Relaxed structures: amorphous SiO2/HfO2 with an oxide layer of 50% Nb and 50% Sr

Each slab has the added oxide between SiO2 below and HfO2 above. Learned potentials melted, quenched and relaxed it. DFT then relaxed only its middle, for up to 12 steps.

A slab (Hf24Nb4O110Si24Sr4), relaxed in r2SCAN:
166
Lattice="10.5 0 0 0 10.5 0 0 0 29" pbc="T T F"
O 8.124 0.929 5.001
O 7.974 6.078 5.145
O 9.106 3.44 5.202
O 7.489 8.835 5.218
O 5.513 0.102 5.315
O 0.269 1.223 5.273
Si 9.298 1.867 5.639
Si 7.098 10.354 5.663
O 2.879 0.58 5.814
O 4.642 2.486 5.906
Si 8.251 4.642 5.924
O 5.643 7.14 5.939
Si 7.268 7.373 5.899
O 6.774 4.021 6.124
O 1.047 9.253 6.078
Si 1.318 0.357 6.194
Si 4.408 0.924 6.198
O 4.247 4.987 6.161
O 2.831 7.26 6.258
Si 5.257 3.793 6.593
Si 4.265 6.544 6.581
Si 1.547 7.996 6.984
O 7.22 0.104 7.275
O 9.171 1.807 7.26
O 9.016 5.047 7.313
O 0.276 7.023 7.267
O 8.074 7.434 7.332
O 1.049 0.831 7.731
O 4.71 0.629 7.788
Si 9.333 6.546 7.887
O 5.75 8.758 8.091
O 5.366 3.629 8.205
O 4.401 6.579 8.203
Si 6.03 10.327 8.329
Si 10.263 1.562 8.412
O 2.059 8.61 8.392
O 2.837 3.448 8.765
O 0.212 2.963 9.072
Si 5.237 7.614 9.133
Si 4.336 3.349 9.418
O 9.496 0.644 9.501
O 9.188 6.612 9.485
O 6.69 0.286 9.725
Si 1.568 3.449 9.786
O 6.532 7.057 9.92
Si 2.567 8.683 9.939
O 4.293 1.874 10.145
O 4.135 8.265 10.125
Si 8.213 0.028 10.281
O 8.401 8.939 10.337
O 1.352 4.929 10.355
Si 8.065 7.36 10.42
O 2.517 10.241 10.464
O 4.574 4.471 10.563
O 1.667 7.62 10.771
Si 3.092 1.169 11
O 1.848 2.287 10.957
Si 1.557 6.137 11.451
O 8.281 0.761 11.721
O 8.266 6.851 11.914
Si 4.273 4.865 12.118
O 2.973 5.831 12.182
O 0.283 6.033 12.416
O 3.618 0.997 12.531
O 6.142 2.059 12.601
O 5.548 5.601 12.774
Si 7.162 0.814 12.973
O 3.962 3.522 12.953
Sr 10.137 2.193 13.095
O 6.408 9.947 13.232
Si 4.648 2.091 13.305
O 8.685 4.19 13.36
Nb 9.103 5.921 13.395
O 0.662 8.827 13.902
O 8.174 1.216 14.188
O 0.946 3.809 14.321
Si 5.846 6.117 14.302
O 7.403 6.592 14.359
O 4.848 1.704 14.818
O 4.685 7.162 14.765
Sr 4.327 9.746 14.808
O 10.066 6.338 15.038
Sr 7.878 9.029 14.95
O 5.548 4.955 15.427
Sr 7.158 3.015 15.454
Nb 0.844 8.214 15.537
O 1.973 6.491 15.608
Nb 0.766 4.783 15.785
O 2.306 9.195 16.225
O 9.613 3.919 16.344
Hf 3.854 5.987 16.291
O 9.806 9.001 16.331
O 6.032 9.181 16.312
O 2.608 4.274 16.465
O 3.853 7.406 17.736
O 7.449 2.565 17.999
O 0.8 7.768 18.039
O 4.521 5.031 18.131
O 0.71 5.111 18.068
O 7.88 7.812 18.081
O 7.889 10.358 18.122
O 0.837 2.631 18.172
O 4.44 2.582 18.227
Hf 6.216 9.127 18.199
O 4.276 10.124 18.235
O 7.633 4.972 18.297
O 0.803 10.308 18.272
Hf 9.525 3.83 18.395
Hf 2.487 9.041 18.353
Hf 9.582 9.026 18.405
Hf 2.558 3.681 18.47
Nb 6.029 3.7 18.761
Hf 0.778 6.466 19.633
Hf 4.231 6.474 19.637
Hf 7.781 6.501 19.63
O 5.921 7.564 19.631
Hf 4.271 1.05 19.681
Hf 7.801 1.143 19.665
Hf 0.781 1.202 19.672
O 9.453 2.332 19.765
O 2.586 2.259 19.921
O 2.546 7.61 19.908
O 9.57 7.587 19.91
O 2.55 5.033 20.022
O 6.076 2.424 20.134
O 9.555 5.077 20.073
O 2.557 10.297 20.121
O 9.499 10.33 20.128
O 6.083 10.371 20.067
O 5.984 5.058 20.177
O 0.785 0.956 21.787
O 4.285 0.963 21.784
O 7.785 0.964 21.786
O 0.789 6.206 21.791
O 4.286 6.215 21.789
O 7.785 6.216 21.791
O 0.787 3.68 21.982
O 4.286 3.689 21.985
O 7.789 3.69 21.979
O 0.786 8.93 21.972
O 4.287 8.937 21.986
O 7.785 8.937 21.984
Hf 2.536 4.802 22.274
Hf 6.037 4.806 22.27
Hf 9.54 4.804 22.273
Hf 2.535 10.051 22.265
Hf 6.035 10.054 22.271
Hf 9.537 10.053 22.267
Hf 0.785 2.213 23.372
Hf 4.285 2.216 23.37
Hf 7.786 2.22 23.368
Hf 0.786 7.468 23.37
Hf 4.285 7.466 23.375
Hf 7.785 7.469 23.375
O 2.535 0.921 23.738
O 6.033 0.926 23.741
O 9.535 0.923 23.739
O 2.539 6.173 23.745
O 6.034 6.175 23.743
O 9.536 6.175 23.744
O 2.534 3.362 23.802
O 6.038 3.366 23.794
O 9.536 3.365 23.799
O 2.531 8.615 23.797
O 6.036 8.617 23.803
O 9.54 8.617 23.795

A slab (Hf24Nb4O110Si24Sr4), relaxed in r2SCAN:
166
Lattice="10.5 0 0 0 10.5 0 0 0 29" pbc="T T F"
O 4.651 5.591 5.026
O 7.371 4.934 5.054
O 6.246 7.569 5.241
O 1.428 1.684 5.301
O 9.384 2.866 5.296
O 2.756 3.813 5.262
Si 6.162 5.963 5.543
O 9.777 0.232 5.566
O 4.251 1.66 5.728
Si 3.29 5.213 5.845
Si 10.389 1.69 5.87
O 6.855 2.518 5.906
Si 8.045 3.649 5.883
O 2.093 6.323 5.857
O 6.211 10.37 5.867
Si 2.782 2.344 5.95
O 8.3 8.687 6.014
O 0.492 8.458 6.204
Si 6.706 8.83 6.187
Si 5.757 1.38 6.341
Si 9.676 9.382 6.45
Si 1.117 7.121 6.896
O 6.214 5.723 7.149
O 8.59 4.231 7.322
O 3.717 4.89 7.375
O 10.267 6.33 7.382
O 10.495 1.789 7.502
O 2.528 2.356 7.569
O 6.161 8.542 7.684
O 5.701 1.542 7.954
O 9.468 9.701 8.02
Si 9.78 4.975 8.148
O 0.676 4.146 8.186
Si 5.046 5.304 8.181
O 2.06 7.514 8.167
O 3.835 9.717 8.15
Si 1.121 2.605 8.343
Si 5.05 0.192 8.766
Si 2.643 8.876 8.864
O 5.364 3.961 9.07
O 1.289 9.752 9.096
O 4.92 6.441 9.35
Si 10.235 9.371 9.372
O 9.349 5.321 9.69
O 3.958 0.994 9.789
O 9.83 7.859 9.775
O 1.428 2.233 9.9
O 6.205 10.431 9.928
O 3.122 8.573 10.368
Si 8.97 6.701 10.491
O 7.361 6.826 10.508
Si 2.852 1.771 10.575
Si 5.15 3.65 10.634
Si 5.802 6.488 10.717
O 9.872 10.232 10.694
O 3.559 3.226 10.999
O 6.023 2.401 11.124
Si 6.409 0.845 11.239
O 5.593 5.006 11.416
O 5.15 7.598 11.708
Si 3.541 7.908 11.74
O 7.917 0.94 11.816
O 2.377 0.882 11.875
O 9.476 6.728 12.041
Si 9.159 10.491 12.092
O 2.683 6.684 12.216
Sr 1.785 4.577 12.251
O 5.586 0.108 12.435
O 8.703 9.169 12.95
O 10.259 0.777 13.04
O 3.376 9.053 12.969
Nb 1.764 0.034 13.451
O 0.816 8.8 13.471
Nb 9.728 7.729 13.712
O 3.54 4.559 13.834
O 0.61 6.157 13.976
Nb 4.952 9.897 14.031
O 9.934 3.695 14.105
O 1.671 1.849 14.22
O 8.696 6.09 14.604
O 3.211 0.028 14.812
Nb 10.119 1.879 14.802
Si 10.047 5.189 14.754
Sr 2.763 7.027 14.769
O 5.672 8.455 14.832
O 5.815 0.677 15.13
Si 4.093 4.151 15.23
O 8.549 1.27 15.316
O 0.689 0.073 15.483
O 5.695 3.792 15.557
O 9.601 8.346 15.634
O 3.527 2.773 15.954
O 0.116 5.107 16.225
Hf 2.236 1.254 16.298
O 3.626 5.278 16.305
Sr 7.021 5.64 16.398
Sr 7.457 9.756 16.36
O 0.466 2.482 16.483
Hf 5.45 1.98 16.599
O 2.349 8.598 16.873
Hf 0.287 9.167 17.134
O 4.046 0.605 17.243
O 6.737 1.179 17.891
Hf 0.29 4.037 17.864
O 8.694 4.552 17.872
O 9.237 10.273 17.903
O 1.555 0.229 18.049
Hf 3.617 4.563 18.249
O 1.745 5.465 18.195
O 5.25 5.796 18.153
Hf 3.489 9.409 18.316
O 4.86 2.96 18.444
O 2.097 2.953 18.525
O 5.322 8.594 18.506
O 0.317 7.96 18.731
O 10 2.602 19.254
Hf 8.715 0.959 19.438
Hf 1.535 1.408 19.689
Hf 5.65 1.58 19.7
Hf 1.435 6.727 19.678
Hf 5.099 6.944 19.691
O 3.144 7.904 19.668
Hf 8.422 4.383 19.777
O 7.296 2.716 19.935
O 3.453 0.462 19.998
O 10.379 5.255 20.108
O 3.547 5.429 20.123
O 6.978 0.123 20.216
O 10.453 0.249 20.242
O 6.926 5.609 20.187
O 1.691 1.463 21.829
O 5.186 1.461 21.823
O 8.695 1.464 21.821
O 1.692 6.711 21.825
O 5.189 6.712 21.825
O 8.692 6.715 21.823
O 1.69 4.189 22.019
O 5.187 4.19 22.014
O 8.688 4.192 22.016
O 1.692 9.438 22.017
O 5.188 9.44 22.021
O 8.691 9.444 22.017
Hf 3.439 0.059 22.314
Hf 6.939 0.058 22.308
Hf 10.443 0.06 22.31
Hf 3.438 5.31 22.31
Hf 6.938 5.309 22.308
Hf 10.438 5.309 22.309
Hf 1.689 2.725 23.411
Hf 5.187 2.724 23.404
Hf 8.689 2.723 23.404
Hf 1.689 7.974 23.408
Hf 5.189 7.973 23.409
Hf 8.69 7.976 23.405
O 3.44 1.435 23.783
O 6.94 1.434 23.774
O 10.439 1.435 23.78
O 3.439 3.877 23.836
O 6.936 3.874 23.83
O 10.437 3.875 23.834
O 3.439 6.684 23.78
O 6.941 6.685 23.777
O 10.44 6.686 23.777
O 3.438 9.126 23.841
O 6.94 9.125 23.834
O 10.44 9.127 23.835

A slab (Hf24Nb4O110Si24Sr4), relaxed in r2SCAN:
166
Lattice="10.5 0 0 0 10.5 0 0 0 30" pbc="T T F"
O 0.847 8.879 5.405
O 0.932 1.259 5.621
O 0.265 6.257 5.732
O 2.784 7.264 5.747
Si 1.23 7.497 6.175
O 1.045 3.868 6.326
Si 0.783 10.255 6.256
O 8.918 4.305 6.394
O 5.348 8.243 6.357
O 4.71 5.647 6.485
Si 10.377 4.962 6.639
Si 4.135 7.156 6.604
Si 1.398 2.364 6.75
O 9.794 10.191 6.853
O 8.168 1.87 6.976
O 4.761 0.127 7.142
O 2.973 2.084 7.051
O 6.418 3.913 7.172
Si 7.937 3.423 7.349
O 2.071 10.156 7.275
Si 5.804 9.42 7.426
O 7.31 9.97 7.357
Si 8.584 0.428 7.6
Si 3.33 0.616 7.681
Si 5.347 4.935 7.801
O 1.03 7.616 7.805
O 0.608 2.029 8.131
O 10.328 5.417 8.201
O 3.703 7.353 8.163
O 4.253 4.157 8.71
O 5.888 6.121 8.823
O 8.192 3.64 8.923
O 5.713 8.797 8.929
Si 0.256 6.779 8.97
O 9.165 0.664 9.121
Si 4.938 7.411 9.22
O 3.46 0.611 9.288
Si 10.406 1.613 9.567
O 9.562 7.666 9.555
Si 3.814 3.902 10.2
O 1.259 6.301 10.174
O 2.697 2.808 10.388
O 1.056 0.838 10.461
O 9.908 2.844 10.517
Si 8.63 3.89 10.453
Si 2.643 1.166 10.556
O 8.948 5.459 10.664
O 4.345 7.416 10.717
Si 8.966 7.064 10.958
O 7.566 7.783 11.197
O 4.401 4.599 11.413
O 7.51 3.624 11.592
O 5.834 9.888 11.716
Si 1.01 6.25 11.796
O 3.455 0.746 11.866
O 10.188 7.173 12.069
Si 7.228 9.104 12.169
O 8.44 10.082 12.219
O 0.816 4.722 12.319
Si 3.9 7.403 12.277
O 2.42 6.725 12.458
Si 4.573 10.305 12.655
O 3.779 8.887 12.927
Si 7.517 4.028 13.216
O 4.895 6.545 13.212
O 6.846 8.307 13.542
O 9.108 3.601 13.561
Sr 3.446 4.291 13.593
O 7.296 5.621 13.568
Si 0.192 4.038 13.719
Sr 9.639 0.637 13.835
O 6.359 3.18 13.927
O 4.999 0.482 14.035
O 1.161 2.769 14.023
Si 6.311 6.861 14.079
O 0.387 5.201 14.793
O 2.303 0.064 15.018
Hf 5.812 1.813 15.464
O 3.631 2.635 15.508
O 9.554 9.324 15.477
O 7.847 1.471 15.561
O 5.931 7.125 15.591
O 3.83 5.45 15.695
Nb 1.937 1.578 15.827
Sr 4.285 9.052 15.912
O 0.012 1.434 15.988
O 8.762 6.6 16.539
Hf 10.482 5.362 16.748
O 5.645 0.32 16.755
O 9.182 3.772 16.755
O 5.638 3.295 16.866
Nb 3.736 4.186 16.896
Nb 9.293 8.345 16.915
Nb 8.982 2.009 16.976
O 1.849 4.145 17.047
O 0.68 7.257 17.055
O 2.162 1.069 17.61
O 7.762 9.048 17.859
Sr 6.464 6.845 17.984
O 7.578 1.834 18.386
O 4.633 4.959 18.507
O 4.992 8.829 18.544
O 10.065 1.419 18.572
O 7.567 4.893 18.659
O 10.172 8.92 18.732
O 10.36 5.468 18.822
Hf 6.172 10.489 18.75
O 5.015 1.71 18.927
O 2.239 8.858 18.893
Hf 6.29 3.43 18.974
Hf 1.092 0.049 19.092
Hf 0.945 7.216 19.133
O 2.659 3.516 20.04
O 2.578 6.703 20.066
O 7.954 7.044 20.119
Hf 8.868 5.092 20.212
Hf 3.876 8.648 20.221
O 7.712 10.466 20.203
Hf 8.97 1.78 20.324
O 2.45 0.36 20.43
Hf 3.691 1.88 20.385
Hf 3.747 5.15 20.372
Hf 8.819 8.768 20.361
O 7.672 3.314 20.526
O 5.04 10.344 20.689
O 10.297 0.029 20.778
O 10.154 3.443 20.767
O 5.135 3.573 20.776
O 4.98 6.993 20.75
O 10.399 7.247 20.814
O 3.889 1.762 22.417
O 9.136 1.76 22.413
O 3.884 5.253 22.419
O 9.133 5.253 22.42
O 3.888 8.752 22.42
O 9.136 8.751 22.419
O 1.162 1.756 22.613
O 6.413 1.755 22.609
O 1.159 5.255 22.622
O 6.411 5.254 22.616
O 1.162 8.753 22.616
O 6.412 8.754 22.613
Hf 0.05 0.005 22.9
Hf 5.3 0.005 22.902
Hf 0.047 3.505 22.906
Hf 5.296 3.504 22.901
Hf 0.047 7.004 22.909
Hf 5.297 7.002 22.903
Hf 2.634 1.755 24.001
Hf 7.884 1.755 23.997
Hf 2.633 5.253 24.005
Hf 7.882 5.253 24.004
Hf 2.633 8.753 24.004
Hf 7.882 8.753 24.001
O 1.487 0.005 24.427
O 3.927 0.007 24.372
O 6.737 0.006 24.427
O 9.176 0.007 24.367
O 1.484 3.503 24.433
O 3.925 3.504 24.375
O 6.734 3.503 24.427
O 9.175 3.503 24.377
O 1.484 7.006 24.436
O 3.924 7.003 24.374
O 6.734 7.005 24.429
O 9.174 7.004 24.379
